Relaxed surfaces of SrBa2Ti2S6 (I4/mmm)

Miller indices refer to the conventional cell with roughly a = 4.8 Å, c = 24.0 Å. A slab's termination, or an adsorbate's site, needn't be the most stable one. Unless it was free, the lattice is the bulk crystal's, which may come from another functional.

A (001) slab (4 Ba, 12 S, 2 Sr and 4 Ti atoms), relaxed in r2SCAN:
22
Lattice="6.7818 0 0 0 6.7817 0 0 0 25.2159" pbc="T T F"
S 0 0 7.861
S 3.391 3.391 7.861
Ba 3.391 0 8.52
Ba 0 3.391 8.52
Ti 0 0 10.135
Ti 3.391 3.391 10.135
S 1.695 1.695 10.67
S 5.086 1.695 10.67
S 1.695 5.086 10.67
S 5.086 5.086 10.67
Sr 3.391 0 12.608
Sr 0 3.391 12.608
S 1.695 1.695 14.546
S 5.086 1.695 14.546
S 1.695 5.086 14.546
S 5.086 5.086 14.546
Ti 0 0 15.081
Ti 3.391 3.391 15.081
Ba 3.391 0 16.696
Ba 0 3.391 16.696
S 0 0 17.355
S 3.391 3.391 17.355
